Relaxed surfaces of YTaO4 (P2/c)

Miller indices refer to the conventional cell with roughly a = 5.1 Å, b = 5.5 Å, c = 5.3 Å, beta = 96.5°. A slab's termination, or an adsorbate's site, needn't be the most stable one. Unless it was free, the lattice is the bulk crystal's, which may come from another functional.

A (11-1) slab (32 O, 8 Ta and 8 Y atoms), relaxed in r2SCAN:
48
Lattice="6.9422 0 0 -3.3292 6.7001 0 0 0 26.9412" pbc="T T F"
O -1.181 2.904 7.558
O 1.167 0.115 7.864
O 2.68 2.516 7.977
O 0.653 6.369 8.299
Y 6.08 0.508 8.685
Ta 4.442 3.555 8.685
O 3.029 4.935 8.663
Ta 2.539 0.807 8.821
Y 0.918 4.039 8.764
O 4.393 1.97 9.743
O -1.173 4.493 9.652
O 0.774 1.935 9.772
O 2.447 0.36 10.776
O 6.039 0.173 10.946
O 1.233 4.521 10.985
O 3.932 4.038 11.639
Ta 0.758 1.414 11.677
Y -0.89 4.954 11.832
Y 4.228 1.711 11.971
O -0.607 2.614 12.105
Ta 2.588 5.251 12.061
O 2.128 2.184 12.708
O -2.674 6.451 12.782
O 0.856 6.315 12.951
O 2.473 4.779 13.99
O 4.53 2.21 14.234
O -0.939 4.643 14.159
O 0.323 1.78 14.836
Ta 0.741 5.842 14.88
Y 2.431 2.682 14.97
Y -2.723 6.14 15.109
O 2.726 0.356 15.302
Ta -1.042 2.979 15.264
O 0.62 4.22 15.995
O 2.096 6.573 15.956
O 4.211 4.033 16.165
O 2.265 2.424 17.198
O -1.058 2.459 17.169
O -2.44 6.601 17.289
Ta 4.119 3.587 18.12
Y 5.74 0.355 18.177
Ta 2.216 0.839 18.256
Y 0.579 3.886 18.257
O 0.3 6.159 18.279
O 2.676 4.725 18.642
O 3.978 1.877 18.965
O -1.451 4.278 19.077
O 0.897 1.49 19.383

A (010) slab (16 O, 4 Ta and 4 Y atoms), relaxed in r2SCAN:
24
Lattice="5.1157 0 0 -0.5978 5.271 0 0 0 25.3008" pbc="T T F"
O 1.43 0.23 7.644
O 3.386 2.406 7.644
Y -0.448 3.953 8.577
Ta 2.408 1.318 8.752
O 3.774 0.065 9.484
O 1.042 2.57 9.484
O 3.431 2.678 10.31
O 0.788 5.229 10.31
Ta 2.11 3.953 10.991
Y -0.149 1.318 11.353
O 0.936 3.124 12.168
O 3.283 4.782 12.168
O 1.235 0.489 13.133
O 3.582 2.147 13.133
Y -0.448 3.953 13.947
Ta 2.408 1.318 14.31
O 3.729 0.042 14.991
O 1.087 2.593 14.991
O 3.475 2.701 15.817
O 0.744 5.206 15.817
Ta 2.11 3.953 16.549
Y -0.149 1.318 16.724
O 1.132 2.865 17.657
O 3.087 5.041 17.657

A (212) slab (56 O, 14 Ta and 14 Y atoms), relaxed in r2SCAN:
84
Lattice="7.7734 0 0 3.76 11.4566 0 0 0 26.7337" pbc="T T F"
O 5.016 10.888 6.827
O 10.115 9.435 7.716
O 6.367 0.651 7.947
O 7.345 8.749 7.932
O 4.734 6.709 7.996
Ta 3.734 10.764 8.034
Y 8.24 10.861 7.969
O 8.999 5.93 8.565
Y 2.742 7.521 8.702
O 3.172 0.999 8.802
Ta 6.025 7.844 8.833
O 6.973 3.687 9.245
O 4.616 9.052 9.212
O 2.754 3.753 9.453
O 0.505 0.068 9.707
Ta 8.684 4.461 9.653
Y 4.875 4.708 9.716
O 6.408 6.383 9.957
O 8.826 10.911 10.066
Y 6.788 1.574 10.252
Ta 2.891 1.835 10.39
O 3.325 6.289 10.525
O 4.732 2.481 10.709
O 1.055 2.559 10.778
O 6.891 8.813 10.765
O 10.303 8.763 10.864
O 8.443 5.206 11.328
Ta 8.565 9.568 11.307
Y 4.743 10.098 11.314
O 2.572 0.298 11.507
O 5.258 4.872 11.898
O 7.057 0.021 12.12
Y 6.784 6.668 12.108
Ta 2.893 7.03 12.196
O 4.692 7.776 12.428
O 8.825 7.758 12.519
O 6.728 2.636 12.648
O 3.104 2.678 12.655
Ta 4.898 3.337 12.936
O 8.279 10.372 12.934
Y 8.819 3.649 12.991
O 2.629 5.461 13.179
O 5.145 10.149 13.555
Y 2.967 0.504 13.742
Ta 6.889 0.816 13.797
O 7.268 5.237 13.799
O 0.91 1.475 14.079
O 5.059 1.517 14.086
O 6.722 7.851 14.215
O 3.081 7.834 14.305
Ta 4.881 8.58 14.538
O 4.73 4.131 14.613
Y 8.763 8.942 14.626
O 10.289 10.737 14.836
O 1.441 3.855 15.226
Y 3.03 5.511 15.419
Ta 6.981 6.042 15.427
O 7.104 10.403 15.406
O 5.244 6.847 15.87
O 2.959 1.594 15.956
O 7.055 1.672 16.025
O 8.656 6.797 15.969
O 4.449 9.32 16.209
Ta 1.123 2.318 16.344
Y 4.999 2.579 16.482
O 6.721 4.699 16.668
O 9.139 9.226 16.776
O 3.509 4.085 17.026
Y 10.672 10.901 17.018
Ta 6.863 11.148 17.081
O 1.259 0.4 17.281
O 4.814 0.466 17.489
O 3.157 6.558 17.521
O 8.615 3.154 17.932
Ta 9.522 7.766 17.9
Y 5.031 8.088 18.032
O 6.548 9.68 18.169
Ta 4.04 4.845 18.699
O 3.04 8.9 18.738
O 5.42 3.502 18.786
Y 7.307 4.748 18.765
O 8.202 6.86 18.802
O 5.432 6.174 19.017
O 2.757 4.722 19.906

A (001) slab (32 O, 8 Ta and 8 Y atoms), relaxed in r2SCAN:
48
Lattice="5.1157 0 0 0 10.9188 0 0 0 25.9205" pbc="T T F"
O 3.558 2.654 7.916
O 1.286 5.378 8.014
O 2.004 8.121 8.005
O 1.659 0.32 8.127
Ta 2.752 1.465 9.048
Y 5.014 4 8.957
Ta 2.159 6.624 9.04
Y 0.523 9.585 9.08
O 3.867 5.881 9.497
O 4.149 0.359 9.685
O 1.326 2.449 10.074
O 1.344 7.743 10.447
O 3.866 8.55 10.44
O 3.743 2.88 10.579
O 1.277 5.083 10.639
O 1.459 10.5 10.838
Y 5.038 1.232 11.641
Ta 2.33 3.788 11.561
Y 4.829 6.72 11.574
Ta 2.607 9.201 11.684
O 3.513 4.986 12.364
O 3.689 10.483 12.52
O 1.05 3.054 12.763
O 1.1 8.58 12.937
O 3.418 7.799 12.984
O 3.468 2.405 13.158
O 0.829 5.896 13.401
O 1.005 0.474 13.557
Ta 1.911 7.177 14.236
Y 4.596 4.227 14.28
Y 4.805 9.658 14.346
Ta 2.188 1.671 14.36
O 3.059 5.878 15.083
O 3.241 0.377 15.281
O 0.775 2.58 15.342
O 0.652 7.828 15.48
O 3.173 8.635 15.474
O 3.192 3.01 15.846
O 0.368 5.101 16.235
O 0.651 10.498 16.424
Y 3.994 6.793 16.841
Ta 1.766 3.994 16.873
Ta 2.359 9.754 16.88
Y 4.619 1.46 16.963
O 2.859 5.139 17.794
O 3.232 0.082 17.906
O 2.514 8.257 17.916
O 0.96 2.805 18.005

A (111) slab (32 O, 8 Ta and 8 Y atoms), relaxed in r2SCAN:
48
Lattice="7.4817 0 0 3.5751 6.7205 0 0 0 27.3931" pbc="T T F"
O 5.638 0.696 7.612
O 9.259 4.197 8.607
O 6.111 4.811 8.662
O 7.932 1.767 8.944
Ta 7.601 3.678 9.208
Ta 6.105 0.653 9.288
Y 3.983 3.888 9.374
Y 2.209 0.304 9.461
O 3.686 6.015 9.773
O 5.718 2.489 9.905
O 7.983 6.719 9.985
O 2.694 2.388 10.528
O 7.675 4.055 11.02
O 5.662 6.55 11.558
O 6.45 0.504 11.743
O 4.364 4.089 11.663
Ta 3.945 5.993 12.144
Y 7.936 6.085 12.15
Y 6.235 2.747 12.253
Ta 2.66 2.832 12.358
O 4.095 1.574 12.816
O 9.774 4.746 12.777
O 8.467 2.21 12.894
O 6.544 4.759 13.449
O 4.104 6.366 13.944
O 6.088 2.194 14.499
O 2.978 2.83 14.577
O 8.356 6.379 14.617
Ta 4.413 1.573 15.035
Y 8.319 1.658 15.141
Y 2.712 5.04 15.243
Ta 6.703 5.132 15.249
O 2.709 0.316 15.73
O 8.105 3.901 15.65
O 4.986 4.575 15.835
O 6.88 0.35 16.373
O 4.379 2.017 16.865
O 2.665 4.406 17.408
O 1.355 1.916 17.488
O 6.962 5.11 17.62
Y 4.864 4.101 17.932
Y 3.09 0.516 18.019
Ta 8.449 3.752 18.105
Ta 6.953 0.726 18.185
O 6.623 2.638 18.449
O 4.537 6.315 18.731
O 5.296 0.208 18.786
O 8.917 3.709 19.782

A (211) slab (48 O, 12 Ta and 12 Y atoms), relaxed in r2SCAN:
72
Lattice="7.6122 0 0 0.183 9.4973 0 0 0 27.5903" pbc="T T F"
O 5.93 5.052 7.319
O 4.24 8.801 7.597
O 7.272 9.044 7.598
Y 5.905 7.062 7.752
O 3.717 2.377 8.415
O 7.523 2.515 8.669
Ta 3.768 0.504 8.895
Y 5.603 3.829 8.931
Ta 7.445 0.631 8.989
O 7.502 6.812 9.169
O 1.864 0.783 9.342
O 4.715 6.096 9.445
O 5.519 0.803 9.624
Y 1.908 3.227 9.626
O 2.074 5.417 10.11
O 3.796 8.606 10.518
O 7.117 4.418 10.654
Ta 3.471 6.642 10.703
O 7.738 9.307 10.68
O 3.925 3.512 10.911
Ta 0.202 6.252 10.857
O 1.242 2.431 11.578
O 1.72 7.314 11.666
O 6.454 7.202 11.763
Y 1.754 0.087 11.896
Y 5.909 9.425 11.927
O 6.057 2.146 12.104
O 4.045 6.179 12.374
Ta 7.499 3.369 12.538
O 3.66 1.121 12.605
Ta 4.212 2.984 12.653
O 0.392 5.263 12.834
O 0.017 0.175 13.321
O 5.671 4.064 13.526
O 2.929 3.949 13.648
Y 2.226 6.224 13.823
Y 5.971 6.343 13.767
O 5.268 8.618 13.942
O 2.526 8.503 14.064
O 0.385 2.894 14.269
O 0.193 7.304 14.756
Ta 3.802 0.086 14.937
O 4.354 1.949 14.986
Ta 0.698 9.198 15.053
O 4.152 6.388 15.216
O 1.957 0.924 15.486
Y 6.259 2.983 15.694
Y 2.288 3.142 15.663
O 1.743 5.365 15.828
O 6.477 5.253 15.924
O 6.772 0.639 16.013
Ta 0.383 6.315 16.733
O 4.272 9.056 16.679
O 0.459 3.26 16.91
Ta 4.726 5.925 16.887
O 1.079 8.149 16.936
O 4.401 3.961 17.073
O 6.123 7.15 17.481
O 2.495 2.266 17.966
Y 6.289 9.34 17.965
O 3.481 6.471 18.145
O 6.15 2.287 18.248
O 0.695 5.755 18.422
Ta 0.569 2.439 18.601
Ta 4.246 2.566 18.695
Y 2.594 8.738 18.659
O 0.491 0.554 18.921
O 4.297 0.693 19.176
Y 2.292 5.505 19.838
O 0.925 3.523 19.992
O 3.957 3.766 19.994
O 2.267 7.515 20.271

A (112) slab (40 O, 10 Ta and 10 Y atoms), relaxed in r2SCAN:
60
Lattice="7.4817 0 0 0.0772 9.4987 0 0 0 27.587" pbc="T T F"
O 6.408 8.033 7.527
O 2.625 5.762 9.221
Ta 6.276 8.436 9.223
O 6.492 0.758 9.311
Y 2.441 8.115 9.345
O 5.727 5.179 9.426
O 2.422 0.852 9.616
O 4.509 8.006 9.869
O 0.331 7.358 9.957
Ta 4.055 4.795 10.106
Y 0.468 5.094 10.174
O 4.37 2.893 10.455
O 2.116 3.744 10.888
Ta 2.647 1.843 11.132
Y 6.174 1.702 11.264
O 2.241 8.244 11.485
O 6.485 8.852 11.565
O 6.678 3.995 11.735
O 4.075 5.695 11.714
O 0.939 1.482 11.929
O 4.073 0.788 12.056
Ta 0.51 7.87 12.195
Y 4.438 7.972 12.222
O 0.897 5.91 12.281
O 6.329 6.863 13.223
O 2.938 2.526 13.412
Y 2.723 4.807 13.377
Ta 6.683 4.913 13.379
O 6.076 1.878 13.561
O 2.99 7.082 13.812
O 0.662 8.81 13.775
O 4.981 4.515 14.026
Ta 4.373 1.48 14.208
Y 0.852 1.586 14.21
O 0.637 3.868 14.175
O 4.805 9.029 14.364
O 2.678 0.483 15.307
Y 6.696 7.92 15.365
Ta 3.142 8.022 15.392
O 6.983 5.605 15.531
O 2.636 4.911 15.658
O 6.982 0.698 15.873
O 4.379 2.398 15.852
O 4.649 7.04 16.022
O 1.411 7.648 16.102
Y 4.883 4.691 16.323
Ta 0.928 4.55 16.455
O 1.459 2.649 16.699
O 6.687 3.5 17.132
Y 3.107 1.299 17.413
Ta 7.002 1.598 17.481
O 3.321 8.534 17.631
O 6.625 7.886 17.718
O 1.153 5.542 17.971
O 5.329 1.214 18.161
Y 1.212 7.777 18.242
O 4.565 5.635 18.276
O 0.95 0.632 18.366
Ta 4.858 7.456 18.364
O 4.726 7.859 20.06

A (221) slab (56 O, 14 Ta and 14 Y atoms), relaxed in r2SCAN:
84
Lattice="7.4817 0 0 3.1663 11.504 0 0 0 29.7695" pbc="T T F"
O 4.898 9.17 7.781
O 1.265 2.667 9.346
O 2.742 8.199 9.353
Ta 4.529 9.475 9.455
O 8.869 5.806 9.64
Y 8.505 9.657 9.661
O 2.993 10.787 9.658
O 4.561 5.212 9.809
O 6.288 10.312 9.872
Ta 3.064 6.428 10.07
Y 6.664 6.304 10.289
O 4.98 7.796 10.419
Ta 0.933 2.976 11.017
O 6.602 1.819 11.055
O 7.972 8.03 11.072
Y 4.851 3.292 11.156
O 6.944 4.382 11.239
O 8.521 10.817 11.433
O 2.656 3.72 11.545
Ta 7.135 0.025 11.639
O 4.247 10.137 11.741
O 1.374 1.249 11.94
O 3.008 6.535 11.914
Y 6.267 11.249 11.92
O 6.294 6.668 12.572
O 4.337 1.534 12.699
Y 4.426 8.128 12.786
Ta 8.001 8.03 12.98
O 4.972 4.258 13.073
O 6.551 9.365 13.073
O 9.679 8.755 13.287
O 8.103 3.631 13.397
O 7.004 0.015 13.533
Y 2.715 4.859 13.504
Ta 6.699 4.928 13.491
O 8.371 6.283 13.804
O 2.666 0.195 14.343
O 4.097 6.473 14.443
Y 0.806 1.585 14.503
Ta 4.4 1.552 14.566
O 2.966 2.913 14.713
O 4.569 9.219 14.839
O 6.079 2.285 14.93
O 7.682 8.591 15.056
Ta 6.248 9.952 15.204
O 6.551 5.031 15.326
Y 9.842 9.919 15.266
O 7.982 11.309 15.427
O 2.277 5.221 15.965
O 3.644 11.489 16.236
Ta 3.949 6.576 16.278
Y 7.933 6.645 16.265
O 2.545 7.873 16.373
O 0.969 2.749 16.483
O 4.097 2.139 16.697
O 5.676 7.246 16.696
Ta 2.647 3.474 16.789
Y 6.222 3.376 16.984
O 6.311 9.97 17.071
O 4.354 4.836 17.197
Y 4.381 0.255 17.849
O 9.274 10.255 17.829
O 7.64 4.969 17.855
O 6.401 1.367 18.028
Ta 3.513 11.479 18.13
O 7.992 7.784 18.225
O 2.127 0.687 18.337
O 3.704 7.122 18.531
Y 5.797 8.212 18.614
O 2.676 3.474 18.697
O 4.046 9.685 18.715
Ta 9.715 8.528 18.753
O 5.668 3.708 19.351
Y 3.984 5.2 19.48
Ta 7.584 5.076 19.699
O 4.36 1.192 19.898
O 6.087 6.292 19.961
O 7.655 0.717 20.111
Y 2.143 1.847 20.109
O 1.779 5.698 20.13
Ta 6.119 2.029 20.314
O 7.906 3.305 20.417
O 9.383 8.837 20.424
O 5.75 2.334 21.989
